Relaxed structures from a DFT study of the aqueous oxidation of the Ge-Ge bond of GeH2(GeH3)-GeH3 (a cluster model of germanium) by H2O2 with NH3; 3 further explicit waters, its parts already together, one-step oxidation

They can include metastable forms and fragments. Learned potentials proposed many of the starting structures.

The reactants' complex (3 Ge, 19 H, 1 N and 5 O atoms, singlet), relaxed in B3LYP-D4 in a continuum of water:
28
pbc="F F F"
Ge -0.175 2.154 2.044
Ge -0.169 2.597 -0.352
Ge -1.678 1.125 -1.574
O 0.955 -2.056 1.279
O 0.816 -3.233 0.457
N -1.553 -1.419 1.838
O 2.602 -0.151 0.222
O 1.901 -0.147 -2.403
O 0.287 -2.31 -2.017
H -1.618 1.95 2.55
H 0.635 0.885 2.373
H 0.444 3.334 2.825
H -0.621 4.057 -0.592
H 1.268 2.476 -0.906
H -3.13 1.629 -1.429
H -1.627 -0.317 -1.033
H -1.329 1.085 -3.077
H -0.024 -1.802 1.506
H 0.641 -2.862 -0.455
H -1.934 -0.801 1.118
H -1.641 -0.927 2.729
H -2.168 -2.235 1.886
H 1.987 -0.826 0.605
H 2.341 0.683 0.641
H 2.182 -0.069 -1.455
H 1.387 0.657 -2.574
H 0.842 -1.511 -2.213
H -0.622 -1.97 -1.993

The products' complex (3 Ge, 19 H, 1 N and 5 O atoms, singlet), relaxed in B3LYP-D4 in a continuum of water:
28
pbc="F F F"
Ge -0.121 -2.118 -1.749
Ge 1.637 -0.537 -1.159
Ge 1.737 -0.893 2.072
O -1.342 0.773 0.758
O 1.35 0.053 0.559
N -2.481 -1.69 1.253
O 0.311 3.606 -1.541
O 1.713 2.749 0.747
O -1.696 1.648 -1.768
H 0.277 -2.857 -3.043
H -1.462 -1.399 -1.979
H -0.29 -3.152 -0.62
H 1.635 0.762 -1.982
H 3.042 -1.177 -1.149
H 0.737 -2.056 2.156
H 3.187 -1.388 1.941
H 1.552 0.127 3.203
H -0.383 0.559 0.718
H -1.785 -0.11 0.939
H -3.193 -1.707 1.986
H -1.737 -2.326 1.55
H -2.904 -2.106 0.42
H -0.386 2.924 -1.662
H 0.795 3.321 -0.734
H 1.598 1.766 0.718
H 1.247 3.029 1.549
H -1.422 0.915 -2.34
H -1.616 1.283 -0.844

A reactant or product on its own (11 H, 1 N and 5 O atoms, singlet), relaxed in B3LYP-D4 in a continuum of water:
17
pbc="F F F"
N -1.113 -1.177 -2.359
O 2.11 -0.269 0.284
O 1.429 2.168 1.304
O -1.196 1.452 1.391
O -1.163 -1.048 0.288
O -0.028 -1.857 0.661
H -1.887 -0.665 -2.792
H -0.249 -0.779 -2.737
H -1.169 -2.139 -2.704
H 1.924 0.639 0.639
H 2.279 -0.14 -0.662
H 1.771 2.295 2.202
H 0.464 1.968 1.418
H -1.182 0.536 1.013
H -1.578 1.353 2.276
H -1.16 -1.095 -0.746
H 0.749 -1.243 0.525
